Relaxed structures from a DFT study of an O vacancy in amorphous Ga-Zn oxide (Ga:Zn = 1:5)

They can include metastable forms and reference structures, such as a clean host or a free molecule. Learned potentials proposed many of the starting structures, and made any amorphous part.

A periodic cell (Ga12O77Zn60, charge +2), relaxed in HSE06:
149
Lattice="12.4306 0 0 0 12.4306 0 0 0 12.4306" pbc="T T T"
O 6.988 6.146 0.025
O 4.771 3.183 0.251
O 10.995 1.411 0.467
O 9.731 6.868 0.632
Ga 7.996 7.561 0.646
Zn 5.392 5.112 0.724
Zn 5.904 1.695 0.796
Zn 3.176 2.405 0.993
O 0.789 9.092 1.041
O 5.543 10.486 1.026
Ga 3.954 11.339 1.009
Zn 10.047 3.002 1.103
Zn 11.333 8.434 1.117
Zn 0.356 1.548 1.207
Zn 0.897 10.97 1.445
O 4.243 0.691 1.464
O 10.127 9.999 1.452
Zn 10.345 12.126 1.481
O 3.925 7.739 1.883
O 7.397 8.467 2.127
O 1.686 2.602 2.175
O 11.298 4.177 2.186
Zn 10.468 5.935 2.221
O 12.24 12.284 2.23
Zn 2.317 8.744 2.278
Zn 5.398 8.973 2.255
O 2.766 10.777 2.323
O 8.6 12.064 2.317
O 4.924 5.012 2.513
Zn 0.784 4.295 2.561
O 1.837 5.843 2.749
Zn 8.485 10.175 2.689
O 6.356 1.89 2.765
O 9.09 2.624 2.811
Ga 3.634 6.251 2.923
O 11.418 7.586 2.927
Zn 4.908 0.7 3.234
Ga 8.049 1.137 3.164
Zn 5.556 3.559 3.55
O 9.074 5.968 3.581
Zn 0.607 6.941 3.802
Zn 8.011 7.548 3.753
Zn 8.557 4.133 3.91
Zn 10.849 9.226 3.851
Zn 11.078 2.888 4.024
O 5.131 9.691 4.019
Zn 2.051 2.291 4.101
Ga 12.299 12.297 4.108
O 1.856 8.38 4.18
Zn 3.624 10.815 4.258
O 9.015 9.179 4.411
O 1.542 0.497 4.496
O 10.931 0.997 4.505
O 0.554 3.504 4.501
O 3.854 3.111 4.587
O 4.061 6.504 4.717
O 11.994 10.533 4.66
O 7.862 0.532 4.931
O 6.889 4.027 4.881
O 4.823 0.173 4.992
Zn 10.326 5.939 5.142
Zn 5.244 8.2 5.156
O 10.089 4.017 5.286
O 6.989 7.384 5.41
Zn 1.108 9.68 5.432
O 12.27 6.146 5.496
Zn 3.921 4.783 5.622
Zn 9.651 0.526 5.83
Zn 2.603 7.335 5.852
O 2.637 10.808 5.915
Ga 6.415 0.228 5.993
Zn 4.343 1.91 6.005
Ga 0.652 4.525 6
Zn 6.646 5.624 6.007
Zn 8.538 8.367 6.291
Zn 1.792 0.08 6.379
Zn 7.682 3.066 6.446
O 2.251 5.226 6.582
O 9.952 7.038 6.7
O 4.206 8.267 6.812
O 6.107 1.91 6.896
O 1.245 8.342 6.925
O 9.202 2.042 7.031
Zn 11.828 7.61 7.036
O 2.827 1.6 7.085
Zn 10.448 3.482 7.124
O 4.968 5.188 7.333
Zn 3.57 9.961 7.305
O 0.107 12.35 7.295
O 7.828 4.857 7.387
O 6.362 11.524 7.389
O 0.035 3.526 7.481
O 9.635 11.793 7.47
Zn 11.386 10.938 7.728
Zn 8.061 10.808 7.848
O 8.049 8.987 8.02
Zn 0.048 1.556 8.247
Zn 9.296 5.876 8.154
Zn 4.827 7.161 8.195
Zn 3.111 4.945 8.305
O 11.264 9.181 8.321
Zn 9.498 0.975 8.621
Zn 6.47 4.988 8.725
Ga 3.21 1.67 8.826
Zn 1.565 7.832 8.763
Zn 6.313 1.948 8.858
O 10.286 4.364 8.877
Zn 12.181 4.921 8.978
O 12.286 6.823 8.997
O 3.752 10.659 9.019
O 3.103 6.685 9.129
Zn 5.396 11.694 9.111
O 6.358 6.857 9.335
O 4.729 1.06 9.518
O 1.563 1.259 9.591
O 3.031 3.46 9.641
O 7.971 1.351 9.714
O 11.078 1.438 9.687
Ga 10.989 8.009 9.7
Zn 7.854 8.128 9.666
O 9.456 6.914 9.893
O 6.303 3.611 10.022
Zn 10.713 3.2 10.451
O 6.682 11.259 10.497
O 0.127 3.984 10.645
O 1.97 8.697 10.567
Ga 3.471 9.828 10.595
Ga 1.482 2.855 10.653
Zn 4.557 3.854 10.873
Ga 7.856 0.084 11.109
Zn 7.796 2.927 11.104
Zn 3.122 7.098 11.055
O 4.761 8.652 11.149
Zn 1.827 0.053 11.175
Zn 5.751 6.918 11.154
Zn 11.183 0.24 11.254
O 11.176 8.802 11.345
O 9.482 11.712 11.384
Zn 9.378 5.754 11.481
Zn 0.527 9.588 11.536
O 4.253 5.69 11.619
O 7.913 8.787 11.63
O 9.398 3.85 11.772
Zn 6.237 9.898 11.778
O 3.163 11.215 11.774
O 0.276 11.524 11.788
Zn 9.589 9.888 11.93
O 1.792 1.819 12.127
O 7.49 1.418 12.319

A periodic cell (Ga12O77Zn60), relaxed in r2SCAN:
149
Lattice="12.4306 0 0 0 12.4306 0 0 0 12.4306" pbc="T T T"
O 6.366 6.322 0.074
O 4.67 3.17 0.205
O 10.946 1.16 0.551
Zn 4.993 5.103 0.686
O 9.244 6.429 0.722
Ga 7.707 7.41 0.655
Zn 5.794 1.676 0.8
O 5.637 10.375 0.832
Zn 3.073 2.345 0.876
Zn 0.488 7.181 1.032
Ga 4.045 11.249 1.025
Zn 10.031 2.836 1.13
O 0.89 9.113 1.07
Zn 9.786 12.178 1.264
O 4.162 0.664 1.369
Zn 0.229 1.667 1.412
O 10.029 10.181 1.551
O 3.894 7.961 1.902
O 11.274 4.163 2.077
Zn 11.718 9.497 2.149
O 1.748 2.749 2.165
Zn 10.403 5.958 2.181
O 7.44 8.419 2.19
Zn 5.489 9.011 2.271
Zn 0.804 4.438 2.404
O 1.708 6.132 2.408
Zn 2.334 9.132 2.41
O 8.251 12.045 2.394
O 4.625 5.005 2.524
O 11.595 7.462 2.508
O 3.207 10.849 2.598
O 8.886 2.567 2.709
O 6.106 1.91 2.791
Zn 8.393 10.162 2.795
Ga 3.549 6.467 2.873
O 11.69 1.31 3.106
Zn 4.558 0.75 3.246
Ga 7.781 1.166 3.198
Zn 5.5 3.638 3.556
O 9.138 5.968 3.717
O 12.3 10.591 3.712
Zn 8.146 7.61 3.813
Zn 11.311 3.028 3.88
Zn 8.667 4.063 3.872
Zn 0.481 7.109 3.864
Zn 2.099 2.506 4.123
O 5.54 9.647 4.093
Ga 12.351 -0.001 4.186
O 1.85 8.386 4.24
O 0.69 3.867 4.367
Zn 3.961 10.629 4.405
O 1.547 0.736 4.614
O 8.925 9.319 4.596
O 3.906 3.166 4.703
O 4.112 6.688 4.656
Zn 10.613 10.165 4.772
O 6.97 3.944 4.861
O 4.655 0.116 4.989
O 7.687 0.607 4.985
O 10.213 3.899 5.222
Zn 10.278 5.868 5.32
Zn 5.343 8.222 5.298
Zn 0.958 9.7 5.413
Zn 3.997 4.979 5.509
O 12.172 6.387 5.525
O 7.075 7.352 5.457
O 11.03 12.062 5.463
O 2.624 10.701 5.817
Ga 0.714 4.823 5.921
Zn 7.094 5.568 5.886
Zn 2.688 7.418 5.915
Zn 2.699 0.155 6.008
Ga 6.204 0.194 6.027
Zn 9.327 0.293 5.951
O 11.614 9.466 6.295
O 2.347 5.482 6.412
Zn 4.567 2.64 6.476
Zn 7.838 2.949 6.506
Zn 8.456 8.409 6.461
O 9.742 6.969 6.85
O 6.251 1.844 6.994
O 9.399 1.944 7.02
O 4.456 8.316 7.027
Zn 10.79 3.255 7.093
Zn 11.634 7.722 7.061
O 3.153 1.55 7.167
O 1.615 8.445 7.157
O 0.19 3.819 7.317
Zn 11.404 11.138 7.337
O 6.195 11.373 7.33
O 4.733 4.463 7.367
Zn 3.119 9.73 7.429
O 7.807 4.728 7.453
O 9.371 11.558 7.636
Zn 3.021 4.769 8.226
O 7.657 8.806 8.234
Zn 9.371 5.677 8.283
Zn 7.796 10.739 8.296
Zn 5.71 8.202 8.411
Zn 9.616 0.823 8.627
Zn 6.25 4.921 8.61
O 10.455 4.225 8.814
Ga 3.242 1.417 8.944
Zn 6.309 1.836 8.941
O 11.966 7.002 8.857
Zn 1.445 7.672 8.863
Zn 0.02 4.927 8.959
O 3.46 10.705 9.02
Zn 5.199 11.533 9.013
Zn 0.125 12.157 9.072
O 1.881 5.805 9.261
O 6.363 6.663 9.436
O 1.637 0.877 9.667
O 4.803 0.881 9.669
O 8.034 1.282 9.697
O 2.953 3.156 9.706
O 11.105 1.206 9.774
Zn 8.009 7.773 9.886
O 6.237 3.549 10.017
O 9.527 6.557 10.165
O 6.822 11.113 10.168
Zn 10.749 3.033 10.323
O 4.964 8.772 10.478
Ga 3.337 9.665 10.538
Ga 1.34 2.53 10.578
O 0.109 3.786 10.618
Ga 11.29 7.247 10.556
O 1.9 8.53 10.584
Zn 4.447 3.783 10.798
Zn 5.199 6.901 11.027
Ga 7.787 12.427 11.046
Zn 7.71 2.813 11.077
O 0.183 11.403 11.066
Zn 1.985 6.167 11.153
O 11.095 8.902 11.222
Zn 11.046 0.071 11.336
Zn 1.842 12.282 11.449
O 3.804 5.61 11.505
Zn 9.285 5.347 11.628
Zn 0.474 9.563 11.61
Zn 6.285 9.816 11.562
O 0.145 6.467 11.729
O 7.914 8.666 11.677
O 9.308 11.614 11.677
O 9.395 3.49 11.756
O 3.142 10.965 11.874
Zn 9.599 9.686 12.094
O 1.567 1.634 12.219
O 7.314 1.285 12.266

A periodic cell (Ga12O77Zn60), relaxed in HSE06:
149
Lattice="12.4306 0 0 0 12.4306 0 0 0 12.4306" pbc="T T T"
O 6.36 6.324 0.079
O 4.668 3.168 0.215
O 10.942 1.162 0.561
Zn 4.984 5.104 0.689
O 9.221 6.422 0.729
Ga 7.695 7.41 0.66
Zn 5.798 1.683 0.806
O 5.632 10.374 0.833
Zn 3.076 2.321 0.88
Zn 0.493 7.194 1.026
Ga 4.048 11.249 1.023
Zn 10.028 2.84 1.125
O 0.887 9.121 1.067
Zn 9.773 12.172 1.258
O 4.175 0.657 1.375
Zn 0.23 1.662 1.417
O 10.028 10.181 1.546
O 3.89 7.959 1.908
O 11.275 4.169 2.069
Zn 11.72 9.502 2.148
O 1.749 2.748 2.161
Zn 10.398 5.967 2.176
O 7.434 8.414 2.192
Zn 5.481 9.018 2.278
Zn 0.81 4.436 2.397
O 1.713 6.131 2.401
Zn 2.336 9.134 2.406
O 8.251 12.049 2.404
O 4.633 5.019 2.529
O 11.599 7.461 2.498
O 3.216 10.847 2.593
O 8.887 2.567 2.709
O 6.12 1.912 2.792
Zn 8.399 10.159 2.793
Ga 3.548 6.471 2.876
O 11.698 1.31 3.11
Zn 4.591 0.746 3.248
Ga 7.791 1.168 3.206
Zn 5.503 3.641 3.554
O 9.141 5.972 3.715
O 12.294 10.596 3.712
Zn 8.148 7.614 3.814
Zn 11.316 3.037 3.865
Zn 8.673 4.067 3.869
Zn 0.485 7.109 3.851
Zn 2.086 2.506 4.12
O 5.522 9.635 4.102
O 1.847 8.385 4.239
Ga 12.341 12.429 4.19
O 0.691 3.876 4.36
Zn 3.957 10.634 4.406
O 1.53 0.741 4.622
O 8.933 9.319 4.59
O 3.908 3.164 4.697
O 4.104 6.68 4.657
Zn 10.621 10.164 4.786
O 6.978 3.951 4.855
O 4.665 0.114 4.99
O 7.687 0.602 4.987
O 10.217 3.898 5.218
Zn 10.285 5.865 5.311
Zn 5.345 8.204 5.301
Zn 0.966 9.696 5.421
Zn 3.977 4.972 5.507
O 12.175 6.385 5.512
O 7.08 7.346 5.456
O 11.018 12.061 5.457
O 2.626 10.707 5.824
Ga 0.709 4.826 5.912
Zn 7.111 5.564 5.886
Zn 2.686 7.417 5.919
Zn 2.688 0.162 6.004
Ga 6.207 0.197 6.03
Zn 9.324 0.294 5.969
O 11.621 9.461 6.299
O 2.337 5.481 6.405
Zn 4.567 2.64 6.472
Zn 7.837 2.953 6.513
Zn 8.454 8.395 6.465
O 9.744 6.959 6.844
O 6.251 1.848 6.989
O 9.398 1.948 7.024
O 4.464 8.315 7.03
Zn 10.795 3.255 7.089
Zn 11.632 7.714 7.054
O 3.159 1.548 7.169
O 1.625 8.444 7.164
O 0.197 3.819 7.304
Zn 11.397 11.131 7.34
O 6.2 11.391 7.338
O 4.726 4.464 7.362
Zn 3.127 9.728 7.425
O 7.804 4.731 7.46
O 9.364 11.559 7.646
Zn 3.006 4.76 8.212
O 7.659 8.805 8.237
Zn 9.377 5.674 8.285
Zn 7.789 10.738 8.3
Zn 5.709 8.203 8.42
Zn 9.618 0.826 8.631
Zn 6.245 4.919 8.612
O 10.47 4.228 8.806
Ga 3.241 1.426 8.942
Zn 6.31 1.835 8.939
Zn 0.025 4.923 8.948
O 11.963 7.004 8.856
Zn 1.438 7.678 8.872
O 3.475 10.692 9.022
Zn 5.199 11.541 9.019
Zn 0.132 12.162 9.077
O 1.88 5.809 9.249
O 6.356 6.661 9.439
O 1.645 0.884 9.67
O 4.798 0.89 9.659
O 8.03 1.272 9.697
O 2.955 3.156 9.711
O 11.1 1.219 9.782
Zn 8.003 7.77 9.893
O 6.239 3.547 10.015
O 9.529 6.557 10.165
O 6.818 11.114 10.181
Zn 10.762 3.049 10.323
O 4.954 8.766 10.491
Ga 3.337 9.669 10.541
Ga 1.347 2.525 10.58
O 0.128 3.787 10.616
Ga 11.292 7.248 10.55
O 1.893 8.556 10.574
Zn 4.454 3.766 10.807
Zn 5.193 6.894 11.032
Ga 7.786 12.424 11.046
Zn 7.716 2.798 11.07
Zn 1.971 6.116 11.14
O 0.179 11.414 11.078
O 11.091 8.897 11.215
Zn 11.044 0.086 11.339
Zn 1.84 12.28 11.447
O 3.8 5.596 11.504
Zn 9.274 5.357 11.632
Zn 0.467 9.569 11.601
Zn 6.28 9.81 11.565
O 9.391 3.5 11.746
O 0.144 6.472 11.726
O 7.911 8.662 11.684
O 9.307 11.618 11.675
O 3.149 10.972 11.872
Zn 9.6 9.688 12.089
O 1.571 1.634 12.217
O 7.304 1.28 12.256

A periodic cell (Ga12O77Zn60), relaxed in r2SCAN:
149
Lattice="12.4306 0 0 0 12.4306 0 0 0 12.4306" pbc="T T T"
O 6.281 6.381 0.046
O 4.753 3.154 0.189
Zn 4.986 5.087 0.641
O 9.188 6.497 0.737
Ga 7.633 7.442 0.667
Zn 5.833 1.632 0.801
Zn 3.134 2.425 0.907
O 5.617 10.396 0.87
Zn 0.35 1.666 1.036
Zn 0.471 7.19 1.012
Zn 10.021 2.987 1.135
O 0.826 9.139 1.088
Ga 4.03 11.294 1.051
O 4.174 0.703 1.429
Zn 10.085 11.981 1.483
O 9.952 9.97 1.61
O 3.808 7.938 1.847
O 11.881 0.175 1.931
O 1.648 2.774 2.049
Zn 10.316 6.011 2.216
O 7.318 8.383 2.232
Zn 11.687 9.449 2.215
O 11.15 4.198 2.277
Zn 5.384 8.998 2.266
O 1.642 6.071 2.43
Zn 2.291 9.123 2.404
O 8.377 12.009 2.392
Zn 0.638 4.406 2.46
O 4.588 4.989 2.485
O 11.589 7.44 2.52
O 3.179 10.822 2.592
O 6.226 1.9 2.769
O 9.021 2.555 2.792
Ga 3.482 6.441 2.81
Zn 8.297 10.105 2.784
Ga 7.9 1.131 3.193
Zn 4.645 0.816 3.281
Zn 5.532 3.627 3.461
O 9.067 5.993 3.741
Ga 12.292 12.412 3.724
Zn 8.587 4.11 3.872
Zn 0.459 7.059 3.875
Zn 7.922 7.518 3.866
O 12.004 10.553 3.938
Zn 2.046 2.461 3.983
Zn 11.071 2.881 4.105
O 5.459 9.59 4.102
O 1.748 8.424 4.237
O 1.498 0.644 4.281
O 0.539 3.679 4.388
Zn 3.935 10.655 4.406
O 10.991 0.967 4.601
O 3.879 3.073 4.551
O 4 6.684 4.604
O 8.731 9.223 4.65
O 6.895 3.94 4.835
Zn 10.457 9.816 4.836
O 4.725 0.092 4.981
O 7.81 0.582 4.976
Zn 3.858 4.9 5.284
Zn 5.257 8.184 5.319
O 9.999 3.923 5.396
Zn 10.166 5.86 5.374
Zn 0.897 9.739 5.435
O 12.119 6.314 5.512
O 6.925 7.205 5.541
Zn 2.599 0.228 5.807
Zn 9.605 0.44 5.826
O 2.557 10.758 5.804
Ga 0.638 4.727 5.888
Zn 2.609 7.388 5.906
Ga 6.307 0.22 5.989
Zn 6.643 5.424 6.067
O 2.297 5.393 6.31
Zn 4.639 2.661 6.355
O 11.537 9.453 6.368
Zn 7.943 3.013 6.456
Zn 8.315 8.216 6.529
O 6.308 1.887 6.926
O 9.758 6.97 6.923
O 3.15 1.595 6.973
O 4.375 8.309 7.043
O 9.409 1.932 7.091
O 4.862 4.577 7.134
Zn 11.683 7.652 7.069
O 1.549 8.432 7.142
Zn 10.751 3.255 7.281
O 0.146 3.809 7.349
O 6.316 11.42 7.312
Zn 3.061 9.757 7.403
O 9.522 11.579 7.429
O 7.82 4.735 7.494
Zn 11.408 10.88 7.638
Zn 3.123 4.825 8.098
Zn 7.93 10.737 8.109
Zn 9.391 5.633 8.342
O 7.59 8.84 8.251
Zn 5.618 8.24 8.451
Zn 9.678 0.807 8.637
Ga 3.318 1.381 8.742
Zn 6.319 4.931 8.7
Zn 6.42 1.794 8.873
Zn 0.035 4.99 8.913
O 12.007 7.004 8.885
Zn 1.486 7.726 8.935
O 10.512 4.236 9.027
O 3.564 10.739 8.951
Zn 5.337 11.506 9.011
Zn 0.09 12.23 9.136
O 1.992 5.865 9.165
O 1.7 0.901 9.504
O 4.852 0.877 9.525
O 3.095 3.17 9.471
O 6.284 6.688 9.46
O 8.103 1.218 9.712
O 11.194 1.27 9.706
Zn 7.93 7.827 9.916
O 6.257 3.489 9.972
O 9.496 6.665 10.138
O 6.923 11.1 10.21
Ga 1.509 2.566 10.397
O 1.802 8.798 10.503
O 4.922 8.787 10.495
Ga 3.334 9.756 10.499
Zn 10.932 3.079 10.623
O 0.421 3.95 10.611
Ga 11.281 7.303 10.555
Zn 4.478 3.7 10.764
Zn 5.031 6.891 11.021
Zn 7.734 2.796 11.061
Zn 1.781 5.651 11.086
O 0.201 11.569 11.138
Ga 7.89 12.4 11.11
O 11.087 8.982 11.168
Zn 1.942 12.342 11.346
Zn 11.082 0.282 11.428
O 3.722 5.486 11.48
Zn 9.194 5.471 11.591
Zn 0.433 9.698 11.633
Zn 6.247 9.851 11.584
O 0.102 6.476 11.72
O 7.884 8.71 11.709
O 9.258 3.649 11.8
O 3.224 11.052 11.841
O 9.451 11.7 11.841
O 1.847 1.724 12.026
Zn 9.595 9.693 12.116
O 7.343 1.28 12.258
O 11.211 1.991 12.399

A periodic cell (Ga12O77Zn60), relaxed in HSE06:
149
Lattice="12.4306 0 0 0 12.4306 0 0 0 12.4306" pbc="T T T"
O 6.286 6.376 0.051
O 4.744 3.155 0.199
Zn 4.972 5.092 0.645
O 9.17 6.491 0.745
Ga 7.625 7.444 0.672
Zn 5.835 1.646 0.803
Zn 3.132 2.393 0.908
O 5.61 10.393 0.873
Zn 0.348 1.65 1.034
Zn 0.472 7.2 1.007
Ga 4.032 11.293 1.05
Zn 10.029 3 1.126
O 0.825 9.143 1.083
O 4.188 0.694 1.434
Zn 10.075 11.978 1.485
O 9.952 9.972 1.607
O 11.873 0.173 1.941
O 3.804 7.935 1.856
O 1.644 2.767 2.045
Zn 10.315 6.023 2.214
O 7.313 8.38 2.232
Zn 11.689 9.456 2.211
O 11.15 4.21 2.265
Zn 5.377 9.004 2.274
O 1.643 6.067 2.43
Zn 2.292 9.127 2.399
O 8.376 12.013 2.406
Zn 0.639 4.399 2.452
O 4.594 5.007 2.491
O 11.592 7.446 2.513
O 3.183 10.822 2.587
O 6.237 1.908 2.765
O 9.025 2.557 2.788
Ga 3.477 6.444 2.818
Zn 8.302 10.103 2.786
Ga 7.907 1.137 3.196
Zn 4.678 0.817 3.28
Zn 5.531 3.633 3.46
O 9.071 5.997 3.74
Ga 12.286 12.408 3.728
Zn 8.596 4.113 3.869
Zn 0.462 7.06 3.862
Zn 7.928 7.524 3.865
O 12.002 10.553 3.94
Zn 2.035 2.463 3.977
Zn 11.074 2.877 4.113
O 5.442 9.583 4.111
O 1.746 8.422 4.237
O 1.484 0.65 4.29
O 0.537 3.684 4.385
Zn 3.934 10.667 4.405
O 3.879 3.08 4.545
O 10.993 0.962 4.607
O 3.992 6.679 4.607
O 8.742 9.223 4.645
O 6.902 3.946 4.825
Zn 10.47 9.802 4.847
O 4.736 0.094 4.979
O 7.804 0.591 4.976
Zn 3.848 4.901 5.296
Zn 5.258 8.171 5.321
O 10.003 3.922 5.394
Zn 10.172 5.856 5.365
Zn 0.907 9.731 5.443
O 12.121 6.313 5.502
O 6.929 7.202 5.536
Zn 2.579 0.232 5.813
Zn 9.596 0.454 5.829
O 2.56 10.765 5.811
Ga 0.633 4.73 5.882
Zn 2.607 7.389 5.91
Ga 6.307 0.225 5.991
Zn 6.661 5.421 6.06
Zn 4.639 2.658 6.346
O 2.286 5.395 6.309
O 11.545 9.442 6.373
Zn 7.94 3.015 6.461
Zn 8.312 8.201 6.532
O 6.306 1.89 6.924
O 9.756 6.958 6.917
O 3.151 1.596 6.973
O 4.386 8.312 7.047
O 9.409 1.939 7.093
O 4.852 4.575 7.132
Zn 11.673 7.64 7.066
O 1.564 8.439 7.15
Zn 10.756 3.256 7.285
O 0.151 3.813 7.339
O 6.316 11.439 7.32
Zn 3.075 9.76 7.4
O 9.517 11.577 7.427
O 7.816 4.737 7.497
Zn 11.399 10.868 7.644
Zn 3.102 4.816 8.092
Zn 7.921 10.737 8.102
Zn 9.393 5.633 8.347
O 7.597 8.84 8.251
Zn 5.621 8.239 8.46
Zn 9.671 0.806 8.632
Ga 3.316 1.399 8.739
Zn 6.312 4.928 8.695
Zn 6.418 1.796 8.874
Zn 0.038 4.984 8.913
O 12.001 7.004 8.884
Zn 1.476 7.725 8.935
O 10.521 4.241 9.019
O 3.577 10.723 8.961
Zn 5.334 11.517 9.02
Zn 0.098 12.246 9.129
O 1.986 5.866 9.163
O 1.708 0.912 9.503
O 4.845 0.888 9.514
O 3.095 3.173 9.481
O 6.287 6.685 9.459
O 8.098 1.206 9.71
O 11.187 1.273 9.699
Zn 7.932 7.826 9.92
O 6.26 3.492 9.971
O 9.498 6.661 10.144
O 6.912 11.106 10.229
Ga 1.518 2.562 10.407
O 1.806 8.802 10.497
O 4.919 8.779 10.506
Ga 3.338 9.75 10.506
Zn 10.939 3.077 10.62
O 0.429 3.94 10.61
Ga 11.281 7.302 10.552
Zn 4.486 3.694 10.773
Zn 5.044 6.885 11.026
Zn 7.742 2.784 11.054
Zn 1.781 5.649 11.078
O 0.203 11.572 11.135
Ga 7.888 12.399 11.113
O 11.084 8.978 11.16
Zn 1.944 12.333 11.333
Zn 11.081 0.284 11.414
O 3.726 5.483 11.478
Zn 9.184 5.476 11.603
Zn 0.43 9.698 11.62
Zn 6.245 9.845 11.59
O 0.099 6.479 11.716
O 7.883 8.706 11.714
O 9.262 3.652 11.785
O 3.227 11.049 11.842
O 9.45 11.706 11.84
O 1.849 1.711 12.025
Zn 9.597 9.696 12.113
O 7.332 1.278 12.248
O 11.211 1.983 12.402
